Relaxed crystal structures

Sc3Ti2Sn3 (P63/mcm), relaxed in r2SCAN:
{"group": "P6_3/mcm", "cell": {"a": 8.315, "c": 5.767}, "sites": [["Ti", "4d", "1/3", "2/3", 0], ["Sc", "6g", 0.2403, 0, 0.25], ["Sn", "6g", 0.6025, 0, 0.25]]}

Y3Mg2Sn3 (P63/mcm), relaxed in r2SCAN:
{"group": "P6_3/mcm", "cell": {"a": 8.842, "c": 6.3}, "sites": [["Mg", "4d", "1/3", "2/3", 0], ["Y", "6g", 0.2639, 0, 0.25], ["Sn", "6g", 0.6147, 0, 0.25]]}

Sc3Zr2Ga3 (P63/mcm), relaxed in r2SCAN:
{"group": "P6_3/mcm", "cell": {"a": 8.037, "c": 5.992}, "sites": [["Zr", "4d", "1/3", "2/3", 0], ["Sc", "6g", 0.2411, 0, 0.25], ["Ga", "6g", 0.6031, 0, 0.25]]}

Sc2Zr3Ga3 (P63/mcm), no spin, relaxed in r2SCAN:
{"group": "P6_3/mcm", "cell": {"a": 8.044, "c": 5.813}, "sites": [["Sc", "4d", "1/3", "2/3", 0], ["Zr", "6g", 0.2393, 0, 0.25], ["Ga", "6g", 0.6035, 0, 0.25]]}
